Relaxed structures: amorphous SiO2/HfO2 with an oxide layer of 75% Ba and 25% Be

Each slab has the added oxide between SiO2 below and HfO2 above. Learned potentials melted, quenched and relaxed it. DFT then relaxed only its middle, for up to 12 steps.

A slab (Ba6Be2Hf24O104Si24), relaxed in r2SCAN:
160
Lattice="10.5 0 0 0 10.5 0 0 0 29" pbc="T T F"
O 4.412 6.795 5.176
O 7.144 5.593 5.277
O 6.762 8.245 5.316
O 9.366 8.758 5.324
O 7.743 0.365 5.51
O 1.712 7.989 5.506
O 1.966 5.513 5.712
Si 6.051 6.814 5.691
O 9.973 4.476 5.759
Si 2.872 6.86 5.897
Si 7.913 9.271 5.905
O 7.751 3.126 6.055
Si 8.308 4.665 6.081
Si 0.274 8.526 6.144
O 5.55 1.588 6.186
Si 7.18 1.645 6.385
Si 0.908 4.649 6.618
O 0.64 10.018 6.635
O 3.124 0.401 6.737
O 1.903 3.441 7.141
Si 4.538 0.977 7.304
O 5.881 6.712 7.303
O 10.245 7.582 7.344
O 8.402 5.485 7.478
O 3.268 7.054 7.474
Si 1.796 0.036 7.606
O 7.734 9.245 7.553
O 4.245 4.676 7.679
O 7.498 1.3 7.963
O 0.429 5.288 8.05
Si 4.544 6.226 8.061
Si 9.655 6.299 8.129
Si 3.195 3.532 8.153
O 5.365 10.351 8.154
O 4.045 2.17 8.262
O 1.057 1.199 8.501
Si 6.973 10.341 8.512
O 2.264 9.379 8.652
O 2.468 3.37 9.608
O 4.752 6.466 9.639
O 9.397 6.541 9.693
Si 1.633 1.94 9.877
O 7.285 10.087 10.019
Si 2.519 9.657 10.248
O 2.738 0.785 10.373
Ba 8.868 3.092 10.473
O 3.861 8.821 10.474
O 0.49 2.216 10.893
Si 4.192 7.306 10.947
Si 9.759 6.347 11.299
O 1.354 9.315 11.327
O 2.809 6.64 11.378
O 0.585 5.45 11.523
O 9.385 10.26 11.539
Si 7.771 10.281 11.562
O 8.479 5.495 11.836
O 7.264 1.301 11.9
O 9.877 7.765 12.014
O 5.234 7.401 12.168
Si 10.475 9.255 12.217
Ba 4.019 1.952 12.377
Si 2.008 5.629 12.395
O 7.158 9.125 12.445
O 2.867 4.337 12.723
O 4.603 9.932 12.897
O 8.272 3.297 13.024
Si 5.676 8.749 13.077
Si 8.287 4.911 13.416
Si 7.462 1.95 13.47
O 1.719 6.47 13.788
O 0.187 9.559 13.787
O 6.028 2.317 14.049
O 9.708 5.144 14.102
O 8.305 0.846 14.248
O 7.019 5.44 14.164
O 2.825 1.38 14.368
O 5.806 8.472 14.632
Ba 2.81 9.058 14.683
Ba 4.64 4.667 14.774
Hf 0.513 5.888 15.352
Hf 9.761 10.441 15.482
O 0.056 1.732 15.675
Ba 5.683 0.388 15.854
Hf 2.122 1.961 16.065
Be 9.98 3.126 16.191
O 4.367 6.72 16.219
O 9.754 7.091 16.194
O 0.681 4.163 16.363
Ba 7.086 7.051 16.402
O 8.564 3.328 16.627
O 8.197 10.046 16.582
O 3.172 3.539 16.657
O 1.819 6.915 16.743
O 2.992 0.35 16.827
O 0.51 9.608 16.976
Si 3.33 6.984 17.379
O 6.167 9.127 17.937
O 6.102 1.838 18.021
O 6.41 4.912 18
O 1.245 2.196 18.08
Hf 0.033 7.555 18.083
O 3.591 8.432 18.094
Hf 7.615 3.254 18.308
Hf 2.006 4.17 18.282
O 3.39 5.821 18.547
Hf 2.018 10.005 18.485
Hf 7.878 9.974 18.559
O 8.735 1.298 18.805
O 0.382 5.672 18.802
O 8.851 8.312 18.81
O 3.741 3.451 19.346
O 1.378 8.296 19.261
O 3.764 0.131 19.523
Hf 5.146 5.14 19.502
Hf 5.027 8.936 19.531
Hf 4.902 1.828 19.607
Hf 10.41 1.995 19.609
O 9.133 3.762 19.573
O 5.752 7.056 19.943
O 0.982 0.327 20.011
Be 10.272 4.796 19.989
O 6.256 3.469 20.115
O 1.065 3.694 20.114
O 6.378 10.498 20.071
O 5.068 1.838 21.714
O 10.322 1.837 21.689
O 5.067 5.337 21.712
O 10.32 5.335 21.689
O 5.066 8.836 21.713
O 10.32 8.836 21.689
O 2.349 1.83 21.899
O 7.594 1.839 21.897
O 2.348 5.332 21.896
O 7.594 5.337 21.898
O 2.349 8.832 21.899
O 7.592 8.838 21.9
Hf 1.235 0.081 22.177
Hf 6.479 0.088 22.195
Hf 1.235 3.581 22.175
Hf 6.479 3.587 22.195
Hf 1.234 7.082 22.175
Hf 6.479 7.086 22.195
Hf 3.815 1.83 23.297
Hf 9.072 1.836 23.277
Hf 3.814 5.331 23.294
Hf 9.072 5.335 23.277
Hf 3.815 8.831 23.296
Hf 9.071 8.835 23.277
O 10.362 0.086 23.645
O 10.365 3.583 23.645
O 10.364 7.086 23.644
O 2.666 0.081 23.717
O 5.11 0.085 23.669
O 7.923 0.089 23.712
O 2.667 3.581 23.712
O 5.11 3.585 23.671
O 7.925 3.588 23.713
O 2.667 7.08 23.713
O 5.11 7.082 23.67
O 7.925 7.086 23.711

A slab (Ba6Be2Hf24O104Si24), relaxed in r2SCAN:
160
Lattice="10.5 0 0 0 10.5 0 0 0 29" pbc="T T F"
O 4.008 6.889 5.228
O 0.987 2.714 5.366
O 1.86 5.415 5.355
O 1.375 8.033 5.412
O 0.278 0.039 5.559
O 5.607 4.732 5.598
O 6.736 7.254 5.613
Si 2.464 6.873 5.825
O 9.162 8.438 5.766
O 5.872 1.86 5.949
Si 5.41 6.345 5.922
Si 0.933 4.253 5.988
O 9.908 4.815 6.093
Si 0.179 8.973 6.065
Si 1.073 1.298 6.218
O 6.916 9.828 6.212
O 2.594 0.757 6.439
Si 6.163 3.413 6.416
O 7.766 3.491 6.434
Si 7.649 8.38 6.404
Si 6.219 0.589 6.946
Si 8.824 4.387 7.234
O 2.664 7.051 7.445
O 1.383 4.031 7.517
O 5.21 6.527 7.521
O 4.829 0.07 7.642
O 0.527 1.597 7.748
O 0.377 8.959 7.664
Si 3.307 0.58 7.894
O 5.564 3.476 7.916
O 8.032 5.595 7.914
O 7.77 8.082 8.014
O 7.292 1.156 8.058
Si 3.836 6.4 8.372
O 3.392 2.081 8.517
Si 0.557 3.048 8.496
O 9.531 3.603 8.474
O 3.46 4.846 8.495
Si 4.21 3.451 8.78
Si 8.077 6.835 8.945
O 2.446 10.055 8.856
Si 1.094 9.118 9.077
Si 7.326 0.843 9.631
O 9.505 6.963 9.655
O 1.566 7.68 9.651
O 0.771 5.016 9.763
O 4.346 7.07 9.809
O 8.895 0.938 10.038
O 0.887 2.507 10.042
Si 0.521 6.505 10.148
O 6.985 6.511 10.087
O 6.641 9.975 10.073
O 0.235 9.698 10.291
O 6.632 2.098 10.417
O 4.345 3.559 10.39
Si 5.61 6.888 10.89
Ba 9.073 4.104 11.117
Si 9.612 0.014 11.163
Ba 3.727 9.691 11.294
Si 1.247 2.053 11.593
Be 6.867 9.625 11.61
O 5.339 5.564 11.804
O 0.41 6.614 11.773
O 5.901 8.179 11.826
O 2.657 1.423 11.905
Si 4.597 4.115 11.872
O 8.525 9.664 12.002
O 0.036 1.014 12.077
Si 6.603 1.905 12.067
O 6.059 0.415 12.426
O 0.908 3.398 12.544
O 2.962 7.466 12.516
O 8.041 2.347 12.572
O 5.525 3.015 12.61
O 3.357 4.246 12.891
Si 1.491 7.038 12.937
Si 1.906 4.149 13.633
O 0.748 8.266 13.668
O 1.444 5.68 13.923
Be 1.281 9.533 14.309
Ba 4.733 7.759 14.536
Ba 4.341 1.568 14.612
Ba 8.784 8.338 14.588
Ba 8.948 1.518 14.762
O 2.734 9.797 14.827
O 2.008 3.268 14.973
O 6.665 9.958 15.208
O 0.297 10.155 15.317
O 7.026 6.723 15.415
O 6.826 2.757 15.458
Hf 1.789 9.851 16.665
O 2.869 8.041 16.845
O 2.578 1.266 16.901
O 10.487 1.978 16.855
O 2.966 4.954 16.947
Hf 1.657 3.154 17.019
O 0.36 4.878 17.042
O 0.342 8.088 17.03
O 5.229 1.263 17.097
O 5.396 8.254 17.09
Hf 6.514 10.044 17.115
Hf 6.643 2.85 17.326
O 5.823 4.805 17.29
Hf 6.744 6.682 17.304
Hf 1.696 6.489 17.451
O 7.978 8.665 17.5
O 7.872 0.996 17.588
O 8.345 3.353 18.327
O 8.447 6.348 18.313
Hf 9.57 1.514 18.512
Hf 9.594 8.228 18.55
Hf 3.916 1.241 18.627
O 2.97 3.081 18.627
Hf 4.236 4.788 18.602
Hf 9.655 4.79 18.643
Hf 4.081 8.29 18.648
O 2.849 9.944 18.613
O 10.384 10.128 18.892
O 2.982 6.533 18.972
O 5.42 2.991 19.112
O 0.352 3.095 19.109
O 0.347 6.564 19.111
O 5.5 6.611 19.105
O 5.416 10.031 19.072
O 4.311 1.313 20.744
O 9.561 1.317 20.733
O 4.311 4.812 20.744
O 9.565 4.818 20.73
O 4.307 8.32 20.744
O 9.561 8.327 20.73
O 1.593 1.317 20.935
O 6.839 1.315 20.938
O 1.593 4.815 20.932
O 6.839 4.818 20.93
O 1.59 8.319 20.937
O 6.837 8.318 20.931
Hf 0.478 3.065 21.215
Hf 5.725 3.065 21.224
Hf 0.48 6.567 21.213
Hf 5.724 6.566 21.225
Hf 0.476 10.069 21.218
Hf 5.722 10.066 21.227
Hf 3.062 1.314 22.33
Hf 8.316 1.315 22.32
Hf 3.061 4.812 22.328
Hf 8.315 4.818 22.315
Hf 3.06 8.316 22.331
Hf 8.314 8.318 22.316
O 4.359 3.062 22.7
O 7.169 3.07 22.746
O 9.609 3.068 22.686
O 1.917 6.564 22.746
O 4.359 6.565 22.7
O 7.17 6.568 22.744
O 9.612 6.57 22.683
O 4.358 10.065 22.706
O 7.168 10.064 22.749
O 9.61 10.069 22.693
O 1.914 3.067 22.751
O 1.915 10.067 22.751

A slab (Ba6Be2Hf24O104Si24), relaxed in r2SCAN:
160
Lattice="10.5 0 0 0 10.5 0 0 0 29" pbc="T T F"
O 7.545 0.778 5.138
O 10.329 0.141 5.254
O 1.851 8.677 5.366
O 4.796 1.503 5.482
O 2.276 0.732 5.632
O 6.737 3.185 5.65
O 2.401 5.958 5.584
Si 8.825 0.057 5.866
Si 6.364 1.635 5.895
O 4.416 7.71 5.867
O 8.548 8.969 5.861
Si 2.773 7.508 6.019
Si 1.202 10.078 5.959
O 2.776 3.269 6.142
O 6.147 5.694 6.062
Si 3.366 1.736 6.249
O 0.393 4.509 6.598
Si 2.027 4.667 6.551
Si 6.69 4.343 6.762
O 9.346 6.672 6.802
Si 5.548 6.995 6.823
Si 8.456 7.984 7.127
O 8.212 4.478 7.305
O 6.854 7.806 7.335
O 8.913 0.657 7.398
Si 9.656 5.201 7.413
O 6.475 1.238 7.477
O 0.888 9.844 7.55
O 2.497 7.604 7.619
O 3.584 1.217 7.764
O 5.593 3.934 7.904
O 2.55 5.073 8.04
O 4.798 6.534 8.184
O 9.142 8.653 8.431
Si 7.773 1.135 8.46
Si 3.217 6.475 8.53
Si 0.05 9.358 8.852
O 10.115 5.268 8.961
O 8.422 2.389 9.292
Si 3.763 1.299 9.371
Si 5.456 3.661 9.524
O 7.288 0.109 9.639
O 5.176 2.075 9.68
O 2.257 6.67 9.843
Si 0.805 5.801 10.04
O 3.734 10.289 9.959
O 2.669 2.275 10.089
O 4.155 4.46 10.08
O 0.561 9.662 10.232
O 6.788 3.999 10.425
O 1.425 4.442 10.652
Si 8.041 2.976 10.809
O 10.371 6.854 10.839
Si 2.863 3.718 10.87
Si 6.93 0.188 11.285
Si 3.898 10.11 11.605
O 7.558 1.676 11.668
O 9.277 3.6 11.66
O 5.357 0.328 11.795
O 7.522 9.464 12.062
Ba 0.112 0.55 12.243
O 4.002 8.594 12.268
O 2.768 0.351 12.38
O 3.251 3.696 12.412
Si 0.008 7.149 12.472
O 1.428 7.933 12.611
Ba 6.822 7.081 12.746
O 0.183 5.594 12.956
Si 9.523 4.466 13.146
O 9.313 7.876 13.188
Si 2.898 7.817 13.29
O 3.504 6.316 13.357
Be 3.079 4.817 13.47
O 8.044 4.941 13.513
O 10.198 3.6 14.35
O 9.243 0.748 14.437
O 1.333 1.463 14.439
Ba 3.984 1.329 14.462
O 2.7 8.434 14.793
O 2.744 4.299 14.865
Si 0.138 0.708 15.24
Ba 7.927 2.94 15.475
Ba 8.064 9.146 15.495
O 0.397 9.674 15.623
Hf 1.298 3.32 15.714
Be 1.325 8.465 15.674
O 6.615 0.88 16.133
O 6.266 7.036 16.115
O 10.449 1.758 16.496
Ba 3.553 6.367 16.455
O 2.656 2.083 16.591
O 0.956 7.291 16.64
O 1.084 4.517 17.439
O 8.535 4.953 17.674
O 8.617 7.508 17.716
O 5.27 4.998 17.78
Hf 6.872 6.262 17.778
Hf 10.245 6.326 17.93
O 4.848 10.208 17.905
O 8.505 10.187 17.91
O 8.354 2.224 17.982
O 4.989 2.285 17.956
O 1.445 0.062 18.114
Hf 6.62 1.052 18.123
Hf 3.313 1.113 18.188
Hf 10.043 1.04 18.359
O 3.201 7.974 18.898
O 6.519 7.803 19.11
O 10.474 7.81 19.317
Hf 8.405 3.728 19.398
Hf 4.997 3.81 19.355
Hf 1.53 3.973 19.442
Hf 8.46 8.837 19.356
Hf 4.884 8.95 19.441
Hf 1.565 9.035 19.433
O 2.987 2.577 19.469
O 10.38 2.623 19.491
O 6.687 2.62 19.691
O 6.839 5.133 19.837
O 10.281 5.195 19.778
O 6.742 10.245 19.84
O 3.199 5.078 19.861
O 10.127 10.243 19.929
O 3.258 10.337 19.952
O 1.48 3.932 21.528
O 4.981 3.931 21.525
O 8.484 3.933 21.523
O 1.473 9.183 21.52
O 4.982 9.181 21.52
O 8.493 9.183 21.52
O 1.481 1.21 21.715
O 4.982 1.207 21.716
O 8.484 1.21 21.712
O 1.479 6.457 21.717
O 4.98 6.456 21.717
O 8.481 6.459 21.712
Hf 3.229 0.096 22.004
Hf 6.734 0.094 22.002
Hf 10.232 0.091 22.006
Hf 3.228 5.342 22.01
Hf 6.731 5.343 22.007
Hf 10.229 5.34 22.008
Hf 1.48 2.676 23.11
Hf 4.982 2.678 23.107
Hf 8.484 2.677 23.106
Hf 1.478 7.93 23.105
Hf 4.981 7.929 23.104
Hf 8.483 7.929 23.103
O 3.231 1.53 23.531
O 6.733 1.529 23.53
O 10.231 1.526 23.533
O 3.231 3.971 23.483
O 6.733 3.971 23.478
O 10.227 3.969 23.482
O 3.229 6.782 23.532
O 6.731 6.781 23.531
O 10.228 6.777 23.533
O 3.227 9.222 23.472
O 6.734 9.221 23.472
O 10.232 9.22 23.483

A slab (Ba6Be2Hf24O104Si24), relaxed in r2SCAN:
160
Lattice="10.5 0 0 0 10.5 0 0 0 29" pbc="T T F"
O 3.939 5.173 5.227
O 6.318 6.711 5.204
O 8.316 8.392 5.382
O 9.181 1.003 5.524
O 1.421 1.264 5.458
O 1.202 4.577 5.522
O 3.978 0.631 5.659
O 8.992 4.563 5.72
O 10.44 6.802 5.73
O 5.67 9.144 5.69
O 0.269 9.429 5.658
O 6.534 1.057 5.883
Si 5.37 5.598 5.895
Si 0.126 0.5 6.041
Si 6.825 8.054 5.965
O 6.305 4.277 6.052
Si 2.709 4.539 6.114
Si 9.786 8.22 6.089
Si 10.389 5.257 6.203
Si 5.329 0.082 6.333
Si 2.78 1.459 6.327
O 3.137 3.019 6.412
Si 7.97 1.132 6.605
Si 7.769 4.099 6.71
O 8.038 2.604 7.24
O 4.993 6.322 7.296
O 2.613 5.385 7.499
O 7.034 8.044 7.594
O 0.086 0.824 7.654
O 9.595 8.329 7.704
O 8.042 10.459 7.717
O 2.591 0.856 7.828
O 10.423 5.112 7.837
O 5.168 0.045 7.956
O 7.86 4.992 8.06
Si 3.793 6.082 8.339
Si 8.206 8.943 8.283
Si 1.27 0.757 8.755
O 3.137 7.497 8.767
Si 9.235 4.966 8.929
O 1.549 9.736 9.349
Si 4.8 0.274 9.538
O 4.378 5.234 9.587
O 1.232 1.84 9.935
O 9.143 3.647 9.88
Si 2.683 8.629 9.877
O 8.342 8.954 9.895
O 9.119 6.228 9.952
O 3.83 1.473 10.109
O 4.115 9.434 10.118
O 6.247 0.585 10.215
O 6.465 3.843 10.472
Si 5.493 5.119 10.726
O 6.509 6.402 10.852
Si 2.486 1.718 11.008
Si 7.979 3.545 11.02
Si 8.096 6.307 11.21
O 2.196 7.894 11.182
Si 8.755 9.106 11.461
Si 6.792 0.904 11.707
O 7.962 2.1 11.683
O 10.268 9.52 11.816
O 2.595 3.041 11.88
O 2.126 0.446 11.983
O 8.285 4.866 12.02
O 4.658 4.954 12.134
O 8.559 7.57 12.114
O 7.696 10.093 12.158
Be 3.449 3.967 12.61
O 5.744 1.244 12.822
Si 0.745 10.469 12.78
Ba 1.422 6.905 13.138
O 10.448 1.211 13.335
O 3.964 7.161 13.728
Si 4.495 5.671 13.775
Ba 4.398 9.84 13.886
O 3.199 4.619 13.988
O 1.362 9.472 13.959
O 5.777 5.249 14.577
Ba 8.001 1.409 14.745
Ba 8.155 5.973 14.942
Ba 1.143 2.521 15.139
O 6.584 9.845 15.139
O 9.398 3.879 15.684
O 10.289 7.699 15.783
O 10.154 0.282 15.992
O 3.208 0.987 16.028
Hf 0.893 9.269 15.98
Be 6.74 9.378 16.51
Ba 4.304 4.054 16.775
O 2.674 8.987 17.259
O 8.015 9.248 17.44
O 8.168 2.068 17.488
O 8.195 5.788 17.461
O 2.829 6.049 17.456
O 5.43 9.184 17.485
Hf 4.147 0.387 17.642
O 5.433 1.909 17.562
O 5.549 6.093 17.568
O 0.259 2.25 17.666
Hf 9.378 3.943 17.707
O 0.166 5.645 17.75
O 0.106 9.185 17.905
Hf 9.403 0.521 17.996
Hf 4.106 7.447 18.012
Hf 9.463 7.353 17.993
O 2.629 3.802 18.826
O 2.645 0.55 18.98
Hf 6.703 2.216 19.121
O 7.928 3.939 19.146
Hf 1.642 5.623 19.097
Hf 6.762 5.677 19.123
Hf 6.777 9.224 19.242
Hf 1.469 2.296 19.267
Hf 1.601 9.189 19.257
O 7.927 0.427 19.424
O 7.949 7.474 19.367
O 2.748 7.525 19.523
O 5.37 0.343 19.62
O 5.508 3.963 19.607
O 0.219 7.428 19.622
O 0.169 0.479 19.659
O 0.183 3.939 19.665
O 5.398 7.536 19.661
O 1.339 2.196 21.301
O 6.59 2.197 21.303
O 1.34 5.705 21.299
O 6.59 5.702 21.303
O 1.342 9.203 21.3
O 6.591 9.203 21.303
O 4.063 2.206 21.497
O 9.312 2.207 21.497
O 4.063 5.705 21.498
O 9.311 5.706 21.495
O 4.063 9.205 21.496
O 9.314 9.204 21.496
Hf 5.178 0.455 21.786
Hf 10.428 0.456 21.784
Hf 5.177 3.956 21.79
Hf 10.426 3.957 21.786
Hf 5.178 7.457 21.787
Hf 10.428 7.456 21.784
Hf 2.592 2.203 22.886
Hf 7.842 2.203 22.887
Hf 2.591 5.705 22.885
Hf 7.843 5.705 22.887
Hf 2.592 9.204 22.885
Hf 7.844 9.204 22.887
O 1.299 0.455 23.257
O 3.74 0.455 23.31
O 6.55 0.456 23.259
O 8.991 0.454 23.309
O 1.3 3.957 23.255
O 3.74 3.955 23.313
O 6.549 3.955 23.261
O 8.991 3.956 23.313
O 1.299 7.457 23.257
O 3.74 7.455 23.311
O 6.549 7.459 23.259
O 8.991 7.453 23.311

A slab (Ba6Be2Hf24O104Si24), relaxed in r2SCAN:
160
Lattice="10.5 0 0 0 10.5 0 0 0 29" pbc="T T F"
O 1.486 5.811 5.057
O 2.027 2.975 5.313
O 1.448 0.438 5.35
O 0.643 8.482 5.413
O 9.312 0.175 5.731
O 3.98 1.221 5.728
O 10.128 4.132 5.809
Si 1.259 4.335 5.77
O 6.756 0.891 5.893
Si 2.407 1.551 6.046
Si 1.515 7.2 5.966
O 5.111 9.277 5.974
Si 0.287 9.986 5.972
O 3.102 7.544 6.179
Si 5.26 0.381 6.299
Si 8.188 0.898 6.705
Si 4.492 8.036 6.857
O 8.543 2.497 7.032
O 7.865 5.227 6.986
Si 9.067 4.085 7.065
O 5.612 6.841 7.053
O 1.867 4.511 7.273
O 0.76 6.857 7.372
O 0.387 9.993 7.596
O 2.063 1.444 7.677
O 5.217 0.581 7.899
Si 6.961 6.324 7.852
O 8.077 10.421 8.051
Si 0.943 5.465 8.193
O 10.018 4.666 8.316
O 7.754 7.709 8.284
O 4.125 8.691 8.314
Si 0.948 0.635 8.597
Si 7.791 9.151 9.005
Si 4.861 9.972 9.007
O 10.168 1.548 9.172
O 6.718 5.532 9.234
O 1.652 5.437 9.646
O 6.28 9.39 9.606
O 1.575 0.007 9.932
O 8.403 3.569 9.948
O 8.938 8.959 10.118
O 4.113 0.121 10.255
Si 7.888 5.095 10.302
Si 9.262 2.239 10.381
O 9.019 6.281 10.389
Si 2.729 0.071 11.065
O 8.282 1.236 11.237
Si 1.97 5.187 11.225
Si 9.322 7.709 11.156
O 0.446 7.924 11.371
O 10.381 2.695 11.452
O 2.801 3.869 11.702
O 7.124 5.113 11.689
O 2.746 6.557 11.669
O 2.671 9.18 11.893
O 0.563 5.142 12.048
O 2.45 1.275 12.089
Si 1.833 7.793 12.236
Ba 5.753 8.057 12.172
O 8.528 8.018 12.489
O 6.12 0.175 12.558
Si 7.225 1.288 12.593
Si 10.434 3.78 12.679
O 6.721 2.816 12.768
Si 2.609 2.73 12.924
Ba 10.357 10.359 13.02
Si 7.335 4.292 13.104
O 8.986 4.046 13.284
O 1.099 3.077 13.581
O 1.629 7.718 13.788
O 8.222 1.036 13.902
O 3.596 2.578 14.127
O 6.645 5.2 14.154
O 5.342 8.336 14.45
Ba 4.774 0.136 15.148
Ba 7.897 8.001 15.14
O 10.292 9.085 15.241
O 10.158 1.094 15.524
Si 8.528 1.194 15.571
Ba 4.871 6.101 15.646
O 9.923 6.132 15.573
Hf 0.873 7.38 15.704
Be 0.454 10.314 15.876
O 8.048 2.633 16.145
O 1.935 10.266 16.25
O 7.624 10.488 16.246
O 2.312 6.113 16.258
Be 8.938 5.398 16.468
O 7.503 5.95 16.611
Ba 2.216 2.907 16.667
O 1.026 7.938 17.708
O 4.077 0.684 17.769
O 9.297 4.707 17.856
O 4.097 5.036 17.897
O 6.395 8.222 17.936
O 9.162 1.028 18.098
Hf 8.082 2.896 18.15
O 3.596 8.163 18.088
O 8.852 8.208 18.096
Hf 2.451 9.96 18.173
Hf 2.458 6.314 18.328
Hf 7.662 9.974 18.383
O 1.496 4.451 18.548
Hf 7.58 6.532 18.489
O 1.517 1.385 18.572
O 6.678 1.529 18.597
O 6.82 4.324 18.812
Hf 4.948 1.069 19.535
Hf 10.326 8.13 19.507
Hf 5.018 8.218 19.541
Hf 10.432 0.992 19.618
Hf 5.019 4.744 19.599
Hf 10.406 4.806 19.594
O 1.013 9.719 19.655
O 1.007 6.529 19.836
O 6.219 9.892 19.799
O 9.367 2.931 19.918
O 6.149 6.532 19.858
O 4.164 2.904 20.018
O 8.993 6.383 20.024
O 3.69 6.393 20.075
O 3.695 9.938 20.057
O 8.986 9.891 20.056
O 4.959 1.161 21.725
O 10.205 1.17 21.713
O 4.962 4.663 21.723
O 10.207 4.668 21.717
O 4.963 8.155 21.728
O 10.21 8.165 21.718
O 2.432 1.156 21.909
O 7.678 1.171 21.917
O 2.432 4.655 21.911
O 7.68 4.673 21.922
O 2.436 8.154 21.916
O 7.681 8.167 21.92
Hf 3.548 2.907 22.202
Hf 8.794 2.92 22.202
Hf 3.55 6.404 22.206
Hf 8.796 6.419 22.206
Hf 3.548 9.907 22.207
Hf 8.793 9.92 22.2
Hf 0.958 1.158 23.297
Hf 6.21 1.166 23.311
Hf 0.96 4.656 23.3
Hf 6.209 4.666 23.313
Hf 0.961 8.156 23.302
Hf 6.211 8.163 23.315
O 2.108 2.904 23.724
O 4.915 2.915 23.68
O 7.358 2.917 23.733
O 10.166 2.916 23.673
O 2.105 6.403 23.725
O 4.912 6.407 23.688
O 7.358 6.419 23.738
O 10.164 6.414 23.679
O 2.103 9.906 23.724
O 4.912 9.913 23.686
O 7.355 9.917 23.73
O 10.163 9.919 23.671

A slab (Ba6Be2Hf24O104Si24), relaxed in r2SCAN:
160
Lattice="10.5 0 0 0 10.5 0 0 0 29" pbc="T T F"
O 3.78 10.468 5.072
O 1.109 0.936 5.151
O 6.567 9.819 5.331
O 9.047 0.356 5.361
O 8.426 7.992 5.489
Si 2.573 0.771 5.831
Si 8.095 9.594 5.863
Si 10.237 1.318 5.986
O 10.096 2.97 5.996
O 6.473 6.124 5.988
Si 5.128 10.182 5.996
O 3.135 2.263 6.17
O 8.878 5.301 6.235
Si 7.968 6.648 6.345
O 5.051 3.951 6.515
O 5.435 1.147 6.678
O 4.681 8.892 6.881
Si 4.541 2.48 6.966
Si 9.962 4.317 6.958
Si 5.628 5.337 7.138
O 0.673 5.413 7.237
O 2.347 10.496 7.267
O 10.433 0.871 7.54
O 8.275 9.634 7.476
O 4.578 6.407 7.746
O 2.32 7.533 7.656
O 7.896 7.128 7.914
Si 3.906 7.888 7.895
Si 0.96 6.769 8.131
O 10.276 7.886 8.119
O 6.603 4.826 8.337
Si 1.273 0.52 8.371
O 9.624 3.639 8.405
Si 8.754 8.41 8.427
O 4.354 2.448 8.572
O 1.908 1.85 9.076
O 4.422 8.397 9.357
Si 3.178 2.652 9.639
O 1.199 6.343 9.679
O 0.927 10.176 9.703
O 2.674 4.171 9.774
O 8.495 9.072 9.841
Si 9.088 3.086 9.884
Si 6.568 4.932 9.951
O 8.671 1.444 10.134
O 7.88 4.075 10.339
O 6.3 6.515 10.254
Si 2.33 5.556 10.52
Si 4.953 7.384 10.547
O 5.323 4.217 10.697
O 3.67 6.415 10.72
Si 8.469 10.391 10.822
O 10.271 3.464 10.936
O 3.882 2.146 11.057
Si 0.789 10.425 11.355
O 9.763 10.037 11.743
O 7.168 10.096 11.737
O 5.251 8.315 11.83
Si 4.853 3.257 11.894
O 0.825 1.436 11.98
O 1.756 5.344 12.001
O 1.889 9.555 12.083
Si 10.459 2.773 12.405
O 6.131 2.579 12.622
Ba 4.061 0.041 12.748
Si 6.669 8.775 12.68
O 7.675 7.565 12.766
O 3.764 3.835 12.94
O 8.952 2.68 13.068
O 7.248 4.871 13.183
Si 2.303 4.536 13.347
Be 8.125 6.167 13.317
O 1.048 3.431 13.448
Ba 0.752 7.541 13.437
Si 7.423 3.305 13.528
O 6.038 9.406 13.998
O 9.377 6.067 14.152
O 2.447 5.521 14.537
O 7.045 2.937 15.044
O 0.689 7.503 15.817
Ba 6.185 0.352 16.101
Ba 0.572 2.132 16.124
Ba 6.189 5.507 16.107
Hf 9.682 6.33 16.131
O 2.731 0.712 16.408
O 8.222 7.565 16.422
O 8.595 1.372 16.501
Be 7.979 2.862 16.459
O 8.744 4.363 16.527
Ba 2.838 7.933 17.281
O 7.193 2.878 17.969
O 1.798 5.777 18.074
O 4.564 5.893 18.058
O 7.215 9.759 18.142
O 4.538 9.97 18.104
O 4.51 2.782 18.161
O 1.962 2.855 18.172
Hf 3.285 1.115 18.286
O 7.206 6.138 18.328
O 9.724 6.255 18.262
O 9.752 9.723 18.271
O 9.778 2.698 18.429
Hf 8.345 8.017 18.502
Hf 8.522 0.93 18.55
Hf 3.156 4.457 18.694
Hf 8.454 4.473 18.687
O 1.676 0.729 19.494
O 1.615 8.055 19.498
Hf 0.674 6.22 19.736
Hf 5.703 9.703 19.748
Hf 0.667 2.687 19.838
Hf 5.844 2.723 19.762
Hf 5.728 6.27 19.782
O 6.966 1.039 19.878
O 6.939 8.012 19.928
Hf 0.469 9.62 19.863
O 6.978 4.391 20.08
O 4.425 1.022 20.223
O 1.787 4.441 20.212
O 9.774 4.497 20.236
O 9.647 7.933 20.236
O 4.501 7.956 20.23
O 9.731 0.961 20.279
O 4.456 4.479 20.274
O 0.358 2.713 21.909
O 5.611 2.714 21.915
O 0.361 6.209 21.907
O 5.61 6.215 21.915
O 0.36 9.711 21.909
O 5.613 9.71 21.913
O 3.085 2.716 22.111
O 8.331 2.715 22.102
O 3.083 6.217 22.109
O 8.333 6.217 22.102
O 3.083 9.718 22.111
O 8.335 9.714 22.103
Hf 4.199 0.966 22.402
Hf 9.448 0.966 22.391
Hf 4.199 4.468 22.4
Hf 9.447 4.465 22.389
Hf 4.197 7.968 22.401
Hf 9.449 7.965 22.39
Hf 1.612 2.715 23.495
Hf 6.865 2.713 23.497
Hf 1.611 6.213 23.495
Hf 6.866 6.215 23.496
Hf 1.61 9.714 23.497
Hf 6.867 9.712 23.497
O 0.319 0.965 23.864
O 2.759 0.966 23.926
O 5.573 0.964 23.872
O 8.014 0.964 23.918
O 0.318 4.466 23.863
O 2.759 4.466 23.923
O 5.571 4.468 23.872
O 8.012 4.465 23.915
O 0.317 7.965 23.864
O 2.757 7.966 23.924
O 5.571 7.97 23.871
O 8.014 7.964 23.92
